Relaxed surfaces of Cs6Sb2Se7 (P21)

Miller indices refer to the conventional cell with roughly a = 10.2 Å, b = 10.1 Å, c = 11.4 Å, beta = 90.5°. A slab's termination, or an adsorbate's site, needn't be the most stable one. Unless it was free, the lattice is the bulk crystal's, which may come from another functional.

A (001) slab (12 Cs, 4 Sb and 14 Se atoms), relaxed in r2SCAN+rVV10 with the first 7 atoms held:
30
Lattice="9.9813 0 0 0 10.1814 0 0 0 27.1315" pbc="T T F"
Se 3.306 8.037 12.681
Se 8.546 1.947 12.755
Cs 4.715 4.59 13.158
Cs 9.57 5.332 13.194
Cs 0 9.216 14.121
Cs 5.595 0.486 14.267
Se 6.759 7.248 14.292
Cs 9.713 5.317 8.152
Cs 4.631 4.264 8.253
Se 8.483 1.829 8.607
Se 3.439 7.731 8.553
Cs 1.539 0.994 10.547
Se 9.911 7.995 10.542
Se 7.167 5.086 10.55
Sb 2.253 7.12 10.628
Sb 7.368 2.604 10.659
Se 2.101 4.616 10.706
Cs 6.409 8.577 10.679
Se 5.054 1.703 10.783
Cs 3.507 6.723 16.301
Se 2.781 10.116 16.314
Sb 2.389 2.468 16.489
Se 4.808 3.376 16.534
Se 9.91 6.599 16.669
Sb 7.484 7.423 16.732
Cs 8.479 3.3 16.943
Se 7.722 9.964 17.073
Se 1.625 2.648 18.891
Cs 0.576 9.366 18.93
Cs 4.879 0.969 19
